Relaxed point defects in SrBi2Te4 (R-3m)

Each is one defect in a periodic cell, named by the atoms that it adds and removes. Nearby atoms may have rearranged, and its site needn't be the most stable one. Unless it was free, the lattice is the bulk crystal's, which may come from another functional.

One Te vacancy (Bi14Sr7Te27, charge +2), relaxed in r2SCAN+rVV10:
48
Lattice="-11.2052 -3.8816 0 -8.9642 7.7632 0 -2.241 -1.2939 -14.3927" pbc="T T T"
Te -11.195 -3.885 -12.329
Te -17.913 0.02 -12.319
Te -13.464 -0.012 -12.303
Te -8.965 0.01 -12.307
Te -4.483 0.02 -12.331
Te -15.692 3.866 -12.318
Te -11.212 3.881 -12.323
Bi -8.682 5.024 -10.469
Bi -13.699 5.056 -10.506
Bi -13.443 -2.273 -10.443
Bi -9.081 -2.544 -10.296
Bi -6.689 1.193 -10.3
Bi -11.121 1.392 -10.279
Bi -15.675 1.316 -10.153
Te -6.735 -1.326 -8.664
Te -15.655 -1.27 -8.62
Te -11.227 -1.215 -8.637
Te -17.932 2.6 -8.622
Te -13.423 2.649 -8.64
Te -8.881 2.619 -8.639
Te -4.465 -0.04 -5.754
Te -11.228 3.881 -5.758
Te -11.255 -3.921 -5.747
Te -13.465 -0.01 -5.723
Te -8.982 -0.03 -5.733
Te -15.702 3.857 -5.726
Te -6.741 3.858 -5.724
Bi -13.453 -2.591 -4.074
Bi -8.971 -2.615 -4.086
Bi -15.695 1.283 -4.069
Bi -11.203 1.289 -4.079
Bi -6.719 1.277 -4.088
Bi -13.442 5.166 -4.072
Bi -8.988 5.16 -4.077
Te -11.184 -1.297 -2.037
Te -6.719 -1.302 -2.045
Te -17.952 2.561 -2.042
Te -13.444 2.577 -2.012
Te -8.967 2.552 -2.037
Te -4.501 2.589 -2.041
Te -11.213 6.479 -2.032
Sr -13.434 -0.038 -0.076
Sr -15.734 3.881 -0.078
Sr -11.187 3.909 -0.063
Sr -8.933 -0.026 -0.01
Sr -4.485 0.03 -0.015
Sr -20.167 3.88 -0.01
Sr -6.755 3.864 -0.02

One Te vacancy (Bi14Sr7Te27, charge -2), relaxed in r2SCAN+rVV10:
48
Lattice="-11.2052 -3.8816 0 -8.9642 7.7632 0 -2.241 -1.2939 -14.3927" pbc="T T T"
Sr -11.265 -1.263 -14.318
Sr -18.015 2.581 -14.323
Sr -13.482 2.625 -14.338
Te -17.837 -0.04 -12.471
Te -4.585 0.038 -12.507
Te -15.781 3.927 -12.452
Te -13.452 0.044 -12.385
Te -8.988 0.034 -12.406
Te -11.152 3.912 -12.428
Te -11.44 -3.84 -12.169
Bi -13.238 5.423 -10.481
Bi -8.917 -2.443 -10.283
Bi -15.601 1.31 -10.345
Bi -11.215 1.25 -10.324
Bi -6.615 1.439 -10.286
Bi -8.83 5.188 -10.218
Bi -13.091 -4.18 -9.665
Te -13.377 2.708 -8.756
Te -15.672 -1.182 -8.697
Te -11.114 -1.221 -8.671
Te -6.548 -1.205 -8.738
Te -17.829 2.701 -8.676
Te -8.958 2.609 -8.636
Te -11.292 -3.926 -5.779
Te -13.49 0.005 -5.761
Te -8.997 0.013 -5.753
Te -4.501 0.002 -5.757
Te -15.721 3.879 -5.754
Te -11.259 3.92 -5.751
Te -6.784 3.886 -5.733
Bi -13.491 -2.593 -4.089
Bi -8.998 -2.578 -4.111
Bi -15.711 1.301 -4.077
Bi -11.244 1.3 -4.094
Bi -6.78 1.331 -4.066
Bi -13.486 5.182 -4.071
Bi -8.997 5.178 -4.061
Te -11.188 -1.287 -2.081
Te -13.487 2.625 -2.056
Te -4.486 2.617 -2.072
Te -11.262 6.483 -2.073
Te -6.839 -1.326 -2.037
Te -17.966 2.621 -2.048
Te -8.987 2.594 -2.035
Sr -13.378 0.023 -0.026
Sr -4.567 0.008 -0.04
Sr -0.082 0.008 0
Sr -6.709 3.899 -0.003

One Te vacancy (Bi14Sr7Te27, charge +1, atomic moments summing to 0.5 μB), relaxed in r2SCAN+rVV10:
48
Lattice="-11.2052 -3.8816 0 -8.9642 7.7632 0 -2.241 -1.2939 -14.3927" pbc="T T T"
Te -11.185 -3.883 -12.368
Te -4.484 0.021 -12.362
Te -11.214 3.871 -12.368
Te -13.467 -0.067 -12.3
Te -17.969 0.035 -12.309
Te -8.959 0.005 -12.335
Te -15.646 3.895 -12.315
Bi -13.422 -2.435 -10.395
Bi -13.525 5.141 -10.42
Bi -8.885 5.159 -10.359
Bi -9.021 -2.555 -10.311
Bi -6.699 1.25 -10.316
Bi -11.15 1.368 -10.301
Bi -15.693 1.314 -10.231
Te -15.645 -1.276 -8.655
Te -6.708 -1.305 -8.679
Te -11.213 -1.244 -8.664
Te -13.425 2.641 -8.668
Te -8.914 2.629 -8.662
Te -17.941 2.602 -8.647
Te -11.224 3.882 -5.751
Te -11.256 -3.921 -5.738
Te -13.462 -0.021 -5.72
Te -8.981 -0.029 -5.73
Te -4.472 -0.036 -5.748
Te -15.707 3.857 -5.725
Te -6.742 3.855 -5.724
Bi -13.455 -2.598 -4.064
Bi -8.977 -2.609 -4.076
Bi -15.695 1.282 -4.068
Bi -11.204 1.286 -4.078
Bi -6.722 1.277 -4.078
Bi -13.444 5.162 -4.074
Bi -8.983 5.16 -4.067
Te -11.201 -1.288 -2.032
Te -6.722 -1.311 -2.044
Te -17.937 2.569 -2.04
Te -13.44 2.574 -2.027
Te -8.965 2.558 -2.039
Te -4.498 2.583 -2.041
Te -11.214 6.458 -2.029
Sr -13.462 -0.016 -0.039
Sr -8.94 -0.019 -0.012
Sr -4.482 0.015 -0.013
Sr -20.167 3.878 -0.015
Sr -15.698 3.879 -0.042
Sr -11.194 3.878 -0.031
Sr -6.741 3.869 -0.014

One Te vacancy (Bi14Sr7Te27, charge -1, atomic moments summing to 0.7 μB), relaxed in r2SCAN+rVV10:
48
Lattice="-11.2052 -3.8816 0 -8.9642 7.7632 0 -2.241 -1.2939 -14.3927" pbc="T T T"
Sr -11.221 -1.278 -14.353
Sr -6.719 -1.291 -14.364
Sr -17.936 2.551 -14.371
Sr -13.471 2.61 -14.389
Sr -15.669 -1.296 -14.347
Te -11.228 -3.892 -12.368
Te -17.936 -0.026 -12.385
Te -8.953 0.01 -12.369
Te -4.449 -0.014 -12.353
Te -13.451 0.068 -12.376
Te -15.708 3.892 -12.384
Te -11.166 3.901 -12.404
Bi -15.753 1.294 -10.382
Bi -6.67 1.334 -10.35
Bi -8.861 -2.604 -10.319
Bi -11.183 1.295 -10.321
Bi -13.182 5.15 -10.258
Bi -13.318 -2.689 -10.213
Bi -9.401 5.381 -10.217
Te -15.633 -1.275 -8.699
Te -11.136 -1.265 -8.678
Te -6.582 -1.295 -8.71
Te -18.021 2.589 -8.729
Te -13.435 2.587 -8.706
Te -8.971 2.686 -8.727
Te -11.253 -3.92 -5.74
Te -13.469 -0.027 -5.733
Te -8.971 -0.022 -5.735
Te -4.487 -0.034 -5.737
Te -15.726 3.845 -5.74
Te -6.749 3.843 -5.726
Te -11.238 3.891 -5.748
Bi -13.462 -2.611 -4.062
Bi -8.981 -2.599 -4.067
Bi -15.696 1.274 -4.069
Bi -11.214 1.284 -4.081
Bi -6.73 1.275 -4.051
Bi -13.47 5.143 -4.068
Bi -8.976 5.156 -4.062
Te -11.2 -1.273 -2.047
Te -6.748 -1.317 -2.012
Te -17.942 2.579 -2.046
Te -13.447 2.567 -2.046
Te -8.971 2.583 -2.031
Te -4.468 2.576 -2.035
Te -11.225 6.468 -2.048
Sr -11.221 -3.86 -0.024
Sr -6.695 3.868 -0.007

One Sr vacancy (Bi14Sr6Te28, charge -2), relaxed in r2SCAN+rVV10:
48
Lattice="-11.2052 -3.8816 0 -8.9642 7.7632 0 -2.241 -1.2939 -14.3927" pbc="T T T"
Te -17.917 0 -12.394
Te -13.439 0.024 -12.396
Te -8.963 0.009 -12.406
Te -15.693 3.879 -12.399
Te -11.227 -3.883 -12.336
Te -4.46 0.001 -12.324
Te -11.2 3.922 -12.335
Bi -13.402 -2.569 -10.357
Bi -9.067 -2.602 -10.416
Bi -6.639 1.237 -10.399
Bi -15.68 1.31 -10.351
Bi -11.175 1.425 -10.399
Bi -13.452 5.217 -10.356
Bi -8.969 5.171 -10.359
Te -15.659 -1.26 -8.695
Te -11.171 -1.273 -8.691
Te -6.701 -1.268 -8.697
Te -17.906 2.608 -8.7
Te -13.436 2.619 -8.694
Te -8.963 2.629 -8.684
Te -11.188 6.504 -8.693
Te -11.22 -3.918 -5.705
Te -13.445 -0.043 -5.713
Te -8.972 -0.033 -5.703
Te -4.503 -0.019 -5.698
Te -6.749 3.848 -5.702
Te -15.71 3.855 -5.701
Te -11.24 3.863 -5.705
Bi -13.439 -2.585 -4.04
Bi -8.957 -2.63 -4.042
Bi -11.232 1.163 -4
Bi -6.728 1.278 -4.048
Bi -15.77 1.351 -4
Bi -13.344 5.19 -3.983
Bi -9.006 5.156 -4.041
Te -11.208 -1.335 -2.065
Te -17.95 2.587 -2.074
Te -11.182 6.47 -2.062
Te -6.715 -1.291 -1.999
Te -13.445 2.579 -1.994
Te -8.969 2.564 -2.003
Te -4.49 2.588 -2.007
Sr -13.408 -0.055 -0.003
Sr -8.996 -0.06 -0.005
Sr -4.411 0.004 0.001
Sr -15.757 3.878 -0.008
Sr -11.171 3.941 -0.002
Sr -6.759 3.936 -0.005

One Bi vacancy (Bi13Sr7Te28, charge -3), relaxed in r2SCAN+rVV10:
48
Lattice="-11.2052 -3.8816 0 -8.9642 7.7632 0 -2.241 -1.2939 -14.3927" pbc="T T T"
Sr -11.205 -1.285 -14.38
Sr -17.925 2.589 -14.352
Sr -8.949 2.592 -14.357
Sr -15.691 -1.294 -14.349
Sr -6.687 -1.317 -14.322
Sr -13.442 2.625 -14.325
Sr -11.231 6.449 -14.313
Te -11.216 -3.852 -12.407
Te -17.922 0.013 -12.418
Te -13.426 0.023 -12.406
Te -8.955 -0.019 -12.407
Te -4.483 0.018 -12.388
Te -15.691 3.875 -12.39
Te -11.174 3.872 -12.393
Bi -13.451 -2.701 -10.295
Bi -8.854 -2.509 -10.289
Bi -6.719 1.218 -10.328
Bi -15.601 1.365 -10.329
Bi -11.305 1.364 -10.291
Bi -9.043 5.233 -10.338
Te -15.685 -1.312 -8.703
Te -11.183 -1.276 -8.706
Te -6.726 -1.225 -8.679
Te -17.868 2.616 -8.704
Te -13.446 2.598 -8.699
Te -8.984 2.66 -8.704
Te -11.166 6.486 -8.682
Te -11.208 -3.897 -5.741
Te -13.462 -0.037 -5.734
Te -8.996 -0.017 -5.729
Te -4.504 -0.028 -5.736
Te -11.236 3.848 -5.729
Te -15.704 3.862 -5.728
Te -6.743 3.856 -5.729
Bi -13.456 -2.593 -4.072
Bi -8.982 -2.601 -4.057
Bi -15.681 1.279 -4.058
Bi -11.199 1.263 -4.051
Bi -6.735 1.272 -4.06
Bi -13.452 5.151 -4.053
Bi -8.976 5.177 -4.068
Te -11.208 -1.31 -2.023
Te -6.714 -1.289 -2.029
Te -17.94 2.587 -2.048
Te -13.45 2.593 -2.037
Te -8.968 2.59 -2.04
Te -4.472 2.563 -2.046
Te -11.198 6.461 -2.04

One interstitial Te atom (Bi14Sr7Te29, charge -2), relaxed in r2SCAN+rVV10:
50
Lattice="-11.2052 -3.8816 0 -8.9642 7.7632 0 -2.241 -1.2939 -14.3927" pbc="T T T"
Sr -13.49 2.658 -14.387
Sr -11.248 6.414 -14.374
Sr -9.001 2.582 -14.318
Te -11.226 -3.845 -12.496
Te -8.921 -0.081 -12.492
Te -13.415 0.037 -12.511
Te -17.904 0.055 -12.537
Te -4.495 -0.024 -12.363
Te -15.66 3.896 -12.319
Te -11.25 3.908 -12.323
Bi -13.394 -2.517 -10.458
Bi -11.196 1.235 -10.459
Bi -6.837 1.388 -10.462
Bi -8.85 5.268 -10.472
Bi -9.004 -2.559 -10.415
Bi -15.649 1.187 -10.437
Bi -13.44 5.234 -10.221
Te -15.696 -1.343 -8.763
Te -6.93 -1.084 -8.82
Te -13.391 2.359 -8.823
Te -17.827 2.606 -8.754
Te -8.988 2.69 -8.777
Te -10.969 6.627 -8.844
Te -11.204 -1.269 -8.728
Te -13.435 5.178 -7.201
Te -6.727 3.866 -5.667
Te -11.308 -3.899 -5.649
Te -8.937 -0.095 -5.621
Te -13.435 0.057 -5.642
Te -4.541 0.229 -5.578
Te -15.915 3.733 -5.562
Te -11 3.674 -5.58
Bi -13.454 5.123 -4.163
Bi -13.486 -2.474 -3.966
Bi -8.926 5.15 -3.983
Bi -9.079 -2.68 -3.934
Bi -15.737 1.231 -3.945
Bi -11.088 1.204 -3.936
Bi -6.731 1.359 -3.941
Te -6.68 -1.317 -2.074
Te -11.233 6.458 -2.082
Te -13.432 2.617 -2.035
Te -11.228 -1.349 -1.86
Te -17.906 2.555 -1.905
Te -4.515 2.554 -1.89
Te -9.009 2.672 -1.902
Sr -8.927 0.01 -0.08
Sr -4.438 -0.064 -0.008
Sr -13.447 0.001 -0.004
Sr -15.644 3.938 -0.023

One interstitial Te atom (Bi14Sr7Te29, charge -1, atomic moments summing to 0.7 μB), relaxed in r2SCAN+rVV10:
50
Lattice="-11.2052 -3.8816 0 -8.9642 7.7632 0 -2.241 -1.2939 -14.3927" pbc="T T T"
Sr -11.247 6.404 -14.372
Sr -8.977 2.592 -14.327
Te -11.224 -3.85 -12.478
Te -8.959 -0.04 -12.456
Te -17.882 0.087 -12.5
Te -13.419 0.076 -12.483
Te -4.496 -0.004 -12.366
Te -15.651 3.91 -12.313
Te -11.236 3.915 -12.312
Bi -13.393 -2.464 -10.457
Bi -6.808 1.421 -10.456
Bi -8.856 5.266 -10.459
Bi -9.016 -2.554 -10.419
Bi -15.671 1.248 -10.396
Bi -11.161 1.28 -10.41
Bi -13.438 5.314 -10.261
Te -10.961 6.676 -8.855
Te -6.948 -1.049 -8.838
Te -13.39 2.432 -8.777
Te -15.689 -1.311 -8.746
Te -11.203 -1.249 -8.714
Te -17.853 2.631 -8.73
Te -8.961 2.703 -8.746
Te -13.436 5.18 -7.199
Te -11.284 -3.923 -5.675
Te -8.963 -0.111 -5.652
Te -13.443 0.024 -5.657
Te -6.728 3.844 -5.685
Te -4.54 0.165 -5.62
Te -10.98 3.636 -5.562
Te -15.931 3.687 -5.546
Bi -13.456 5.045 -4.135
Bi -13.462 -2.537 -4.003
Bi -6.769 1.315 -3.987
Bi -8.914 5.145 -3.981
Bi -9.075 -2.678 -3.942
Bi -15.738 1.179 -3.946
Bi -11.119 1.167 -3.941
Te -6.696 -1.324 -2.086
Te -11.238 6.445 -2.086
Te -13.429 2.598 -2.031
Te -11.252 -1.382 -1.896
Te -4.509 2.52 -1.919
Te -17.907 2.555 -1.922
Te -8.968 2.63 -1.941
Sr -8.951 -0.003 -0.07
Sr -4.463 -0.058 0
Sr -13.446 0.002 -0.004
Sr -15.644 3.947 -0.027
Sr -11.222 3.945 -0.006

One interstitial Sr atom (Bi14Sr8Te28, charge +2), relaxed in r2SCAN+rVV10:
50
Lattice="-11.2052 -3.8816 0 -8.9642 7.7632 0 -2.241 -1.2939 -14.3927" pbc="T T T"
Sr -11.211 -1.267 -14.352
Sr -22.377 2.578 -14.384
Te -11.227 -3.876 -12.367
Te -17.935 0.014 -12.414
Te -13.459 0.029 -12.374
Te -8.927 0 -12.378
Te -4.462 0.038 -12.394
Te -15.723 3.872 -12.399
Te -11.166 3.863 -12.398
Bi -13.444 5.182 -10.705
Bi -9.053 -2.635 -10.397
Bi -13.45 -2.452 -10.382
Bi -11.092 1.242 -10.41
Bi -15.759 1.27 -10.381
Bi -6.717 1.397 -10.385
Bi -8.892 5.152 -10.378
Te -6.797 -1.224 -8.882
Te -13.419 2.507 -8.89
Te -11.107 6.551 -8.859
Te -15.684 -1.252 -8.666
Te -11.182 -1.267 -8.683
Te -17.92 2.602 -8.67
Te -8.938 2.612 -8.678
Sr -13.444 5.177 -7.2
Te -11.217 -3.895 -5.726
Te -13.446 -0.037 -5.731
Te -8.993 -0.026 -5.719
Te -6.746 3.859 -5.715
Te -4.507 0.081 -5.516
Te -15.785 3.807 -5.539
Te -11.13 3.814 -5.516
Bi -13.377 -2.562 -4.017
Bi -9.036 -2.564 -4.022
Bi -15.68 1.166 -4.019
Bi -11.209 1.196 -4.012
Bi -6.834 1.347 -3.993
Bi -8.876 5.225 -4.002
Bi -13.448 5.175 -3.693
Te -11.197 -1.303 -1.988
Te -6.763 -1.267 -2
Te -17.906 2.583 -2.034
Te -13.461 2.557 -2.004
Te -8.999 2.591 -2.022
Te -4.469 2.569 -2.025
Te -11.172 6.483 -1.997
Sr -13.445 0.003 -0.004
Sr -4.474 0.011 -0.005
Sr -15.72 3.897 -0.018
Sr -11.211 3.878 0
Sr -6.719 3.86 -0.047

One interstitial Bi atom (Bi15Sr7Te28, charge +5), relaxed in r2SCAN+rVV10:
50
Lattice="-11.2052 -3.8816 0 -8.9642 7.7632 0 -2.241 -1.2939 -14.3927" pbc="T T T"
Te -11.085 3.831 -12.561
Te -4.485 -0.01 -12.483
Te -15.702 3.872 -12.467
Te -11.207 -3.85 -12.427
Te -17.92 -0.064 -12.442
Te -13.483 0.035 -12.449
Te -8.932 0.035 -12.435
Bi -13.158 5.012 -10.929
Bi -13.597 -2.444 -10.501
Bi -11.082 1.176 -10.495
Bi -15.737 1.339 -10.465
Bi -8.82 5.152 -10.455
Bi -9.174 -2.636 -10.437
Bi -6.771 1.461 -10.348
Te -11.159 6.5 -8.965
Te -13.384 2.58 -8.943
Te -11.307 -1.291 -8.782
Te -17.933 2.607 -8.751
Te -15.704 -1.213 -8.726
Te -8.992 2.674 -8.744
Te -7.307 -0.963 -8.369
Bi -13.581 5.309 -7.412
Te -8.766 -0.153 -6.091
Te -11.135 -3.919 -5.912
Te -13.456 -0.065 -5.905
Te -6.765 3.828 -5.885
Te -11.28 3.941 -5.777
Te -4.425 0.013 -5.664
Te -15.661 3.768 -5.742
Bi -8.921 -2.652 -4.228
Bi -13.198 -2.578 -4.161
Bi -15.717 1.061 -4.211
Bi -6.776 1.34 -4.154
Bi -8.891 5.226 -4.16
Bi -11.503 1.405 -4.136
Bi -13.452 5.274 -3.833
Te -11.113 -1.246 -2.241
Te -13.466 2.501 -2.182
Te -4.436 2.511 -2.239
Te -17.891 2.568 -2.232
Te -8.99 2.552 -2.244
Te -6.761 -1.296 -2.117
Te -11.148 6.478 -2.139
Sr -6.667 3.817 -0.256
Sr -11.163 -3.835 -0.145
Sr -13.404 -0.072 -0.127
Sr -4.478 -0.02 -0.099
Sr -8.952 0.052 -0.054
Sr -15.724 3.876 -0.065
Sr -11.202 3.857 -0.138

One interstitial Bi atom (Bi15Sr7Te28, charge +3), relaxed in r2SCAN+rVV10:
50
Lattice="-11.2052 -3.8816 0 -8.9642 7.7632 0 -2.241 -1.2939 -14.3927" pbc="T T T"
Te -11.232 -3.882 -12.453
Te -17.945 0.01 -12.485
Te -8.934 0.021 -12.461
Te -4.459 0.046 -12.528
Te -11.15 3.832 -12.525
Te -15.734 3.876 -12.533
Te -13.471 0.028 -12.445
Bi -13.435 5.173 -10.859
Bi -9.079 -2.675 -10.513
Bi -13.48 -2.424 -10.491
Bi -11.045 1.238 -10.501
Bi -15.786 1.311 -10.478
Bi -6.669 1.392 -10.484
Bi -8.901 5.097 -10.472
Te -6.728 -1.28 -8.992
Te -13.413 2.595 -8.984
Te -11.182 6.501 -8.96
Te -11.186 -1.282 -8.797
Te -15.678 -1.223 -8.771
Te -17.953 2.596 -8.772
Te -8.904 2.586 -8.768
Bi -13.437 5.189 -7.325
Te -11.183 -3.891 -5.87
Te -13.456 -0.068 -5.881
Te -9.023 0.001 -5.872
Te -6.751 3.869 -5.849
Te -4.521 -0.002 -5.661
Te -15.716 3.853 -5.695
Te -11.203 3.872 -5.651
Bi -13.352 -2.6 -4.167
Bi -9.021 -2.516 -4.171
Bi -15.658 1.141 -4.162
Bi -11.26 1.188 -4.159
Bi -6.885 1.355 -4.136
Bi -8.855 5.264 -4.131
Bi -13.464 5.173 -3.791
Te -11.193 -1.302 -2.156
Te -17.905 2.59 -2.19
Te -8.999 2.568 -2.176
Te -4.46 2.571 -2.196
Te -6.782 -1.244 -2.114
Te -13.477 2.543 -2.113
Te -11.167 6.48 -2.115
Sr -6.714 3.859 -0.192
Sr -13.448 0 -0.123
Sr -8.977 0.025 -0.054
Sr -4.479 0.025 -0.132
Sr -20.132 3.861 -0.112
Sr -15.734 3.901 -0.137
Sr -11.211 3.866 -0.12

One interstitial Bi atom (Bi15Sr7Te28, charge +2, atomic moments summing to 0.7 μB), relaxed in r2SCAN+rVV10:
50
Lattice="-11.2052 -3.8816 0 -8.9642 7.7632 0 -2.241 -1.2939 -14.3927" pbc="T T T"
Te -11.224 -3.878 -12.476
Te -17.938 0.006 -12.505
Te -13.462 0.024 -12.489
Te -8.933 -0.01 -12.488
Te -4.463 0.023 -12.511
Te -15.713 3.877 -12.498
Te -11.178 3.857 -12.504
Bi -13.428 5.183 -10.72
Bi -9.058 -2.668 -10.514
Bi -13.456 -2.432 -10.491
Bi -11.072 1.229 -10.514
Bi -15.749 1.283 -10.477
Bi -6.692 1.383 -10.499
Bi -8.887 5.116 -10.482
Te -13.4 2.498 -8.967
Te -6.793 -1.235 -8.947
Te -11.135 6.538 -8.945
Te -15.681 -1.257 -8.783
Te -11.185 -1.28 -8.802
Te -17.926 2.591 -8.778
Te -8.918 2.596 -8.787
Bi -13.446 5.179 -7.323
Te -11.212 -3.878 -5.865
Te -13.454 -0.037 -5.863
Te -9.013 -0.002 -5.851
Te -6.75 3.868 -5.842
Te -4.53 0.093 -5.681
Te -15.76 3.817 -5.699
Te -11.139 3.823 -5.703
Bi -13.389 -2.576 -4.166
Bi -9.04 -2.527 -4.164
Bi -15.681 1.141 -4.154
Bi -11.242 1.206 -4.145
Bi -6.859 1.362 -4.127
Bi -8.877 5.259 -4.132
Bi -13.466 5.171 -3.927
Te -17.912 2.586 -2.169
Te -9.002 2.602 -2.152
Te -4.469 2.566 -2.154
Te -11.199 -1.299 -2.141
Te -6.752 -1.268 -2.14
Te -13.47 2.568 -2.134
Te -11.185 6.477 -2.141
Sr -6.726 3.862 -0.161
Sr -13.448 0.001 -0.126
Sr -8.964 0.02 -0.091
Sr -4.472 0.001 -0.128
Sr -20.146 3.861 -0.117
Sr -15.713 3.904 -0.134
Sr -11.221 3.885 -0.12

Te in place of one Sr atom (Bi14Sr6Te29, charge -2), relaxed in r2SCAN+rVV10:
49
Lattice="-11.2052 -3.8816 0 -8.9642 7.7632 0 -2.241 -1.2939 -14.3927" pbc="T T T"
Sr -15.606 -1.324 -14.372
Sr -6.497 -1.31 -14.363
Sr -13.379 2.703 -14.377
Sr -9.004 2.675 -14.386
Te -17.904 0.004 -12.371
Te -13.376 0.048 -12.374
Te -8.898 0.023 -12.382
Te -15.697 3.856 -12.369
Te -11.227 -3.887 -12.316
Te -4.535 0.151 -12.122
Te -11.106 3.766 -12.091
Bi -9.049 -2.601 -10.417
Bi -13.373 -2.542 -10.312
Bi -15.648 1.309 -10.333
Bi -6.623 1.306 -10.267
Bi -8.944 5.142 -10.256
Bi -13.449 5.216 -10.302
Bi -11.091 1.361 -10.219
Te -6.695 -1.266 -8.662
Te -17.84 2.622 -8.669
Te -13.424 2.623 -8.656
Te -11.181 6.523 -8.657
Te -11.113 -1.353 -8.6
Te -15.599 -1.23 -8.624
Te -8.975 2.667 -8.513
Te -11.187 -3.869 -5.796
Te -4.54 -0.016 -5.773
Te -13.4 0.068 -5.802
Te -15.805 3.791 -5.821
Te -6.663 3.82 -5.754
Te -11.253 3.882 -5.777
Te -8.949 -0.002 -5.717
Bi -13.442 -2.509 -4.198
Bi -13.592 5.061 -4.239
Bi -8.969 5.168 -4.176
Bi -6.714 1.286 -4.053
Bi -8.987 -2.591 -4.046
Bi -11.205 1.217 -4.022
Bi -15.73 1.31 -4.001
Te -11.313 6.442 -2.507
Te -17.893 2.573 -2.159
Te -11.199 -1.282 -2.134
Te -6.675 -1.288 -2.011
Te -13.427 2.61 -2.017
Te -8.955 2.619 -2.028
Te -4.448 2.591 -2.008
Te -9.967 6.984 -0.152
Sr -8.949 -0.031 -0.001
Sr -15.752 3.882 -0.004

Sr in place of one Te atom (Bi14Sr8Te27, charge +2), loosely relaxed in r2SCAN+rVV10:
49
Lattice="-11.2052 -3.8816 0 -8.9642 7.7632 0 -2.241 -1.2939 -14.3927" pbc="T T T"
Sr -11.19 -1.29 -14.38
Te -11.18 -3.883 -12.408
Te -4.489 0.03 -12.394
Te -15.683 3.867 -12.363
Te -11.201 3.864 -12.408
Te -17.927 0.011 -12.347
Te -13.484 -0.019 -12.334
Te -8.95 0.006 -12.349
Bi -13.392 -2.532 -10.471
Bi -13.428 5.179 -10.502
Bi -9.013 5.241 -10.406
Bi -8.967 -2.565 -10.328
Bi -15.711 1.316 -10.301
Bi -11.169 1.34 -10.315
Bi -6.695 1.3 -10.331
Te -15.611 -1.306 -8.702
Te -11.21 -1.292 -8.703
Te -6.641 -1.297 -8.717
Te -17.993 2.593 -8.697
Te -13.411 2.674 -8.716
Te -8.951 2.671 -8.703
Sr -11.25 6.428 -7.62
Te -11.224 -3.892 -5.678
Te -13.479 -0.052 -5.745
Te -8.976 -0.034 -5.75
Te -4.528 -0.014 -5.676
Te -11.219 3.826 -5.671
Te -15.679 3.86 -5.747
Te -6.764 3.882 -5.744
Bi -15.696 1.284 -4.085
Bi -13.494 -2.589 -4.024
Bi -8.822 -2.556 -4.027
Bi -11.234 1.106 -4.039
Bi -6.859 1.396 -4.026
Bi -13.447 5.128 -4.026
Bi -8.954 5.187 -4.019
Te -11.191 -1.285 -2.058
Te -6.741 -1.305 -2.061
Te -17.933 2.577 -2.06
Te -13.435 2.565 -2.067
Te -8.968 2.565 -2.062
Te -4.504 2.578 -2.062
Te -11.219 6.458 -2.03
Sr -13.463 0.004 -0.04
Sr -4.492 0.004 -0.002
Sr -15.686 3.854 -0.042
Sr -11.214 3.875 -0.019
Sr -6.709 3.869 -0.008
Sr -8.962 7.757 -0.02

Sr in place of one Te atom (Bi14Sr8Te27, charge +4), relaxed in r2SCAN+rVV10:
49
Lattice="-11.2052 -3.8816 0 -8.9642 7.7632 0 -2.241 -1.2939 -14.3927" pbc="T T T"
Sr -11.171 -1.306 -14.39
Te -17.833 -0.003 -12.356
Te -15.758 3.813 -12.362
Te -11.188 -3.876 -12.344
Te -8.96 0.015 -12.304
Te -4.489 0.034 -12.344
Te -13.47 0.065 -12.344
Te -11.203 3.872 -12.345
Bi -13.747 5.038 -10.618
Bi -8.627 4.998 -10.558
Bi -13.431 -2.203 -10.526
Bi -9.085 -2.546 -10.314
Bi -6.67 1.192 -10.315
Bi -11.116 1.41 -10.293
Bi -15.671 1.323 -10.157
Te -6.688 -1.331 -8.688
Te -11.238 -1.232 -8.66
Te -13.406 2.698 -8.663
Te -8.895 2.66 -8.657
Te -15.633 -1.292 -8.635
Te -17.957 2.597 -8.642
Sr -11.255 6.394 -7.563
Te -15.662 3.86 -5.751
Te -11.239 -3.903 -5.706
Te -13.482 -0.038 -5.749
Te -8.976 -0.036 -5.749
Te -4.52 -0.025 -5.694
Te -11.222 3.814 -5.673
Te -6.769 3.891 -5.743
Bi -15.698 1.284 -4.091
Bi -13.504 -2.576 -4.041
Bi -8.8 -2.566 -4.047
Bi -11.235 1.085 -4.033
Bi -6.871 1.41 -4.037
Bi -13.447 5.13 -4.022
Bi -8.963 5.188 -4.032
Te -11.161 -1.316 -2.078
Te -6.736 -1.292 -2.085
Te -17.961 2.566 -2.072
Te -13.439 2.563 -2.056
Te -8.971 2.551 -2.066
Te -4.509 2.585 -2.068
Te -11.221 6.497 -2.04
Sr -13.415 -0.04 -0.115
Sr -15.749 3.86 -0.119
Sr -11.205 3.93 -0.09
Sr -4.497 0.031 -0.01
Sr -6.732 3.862 -0.026
Sr -8.962 7.753 -0.011
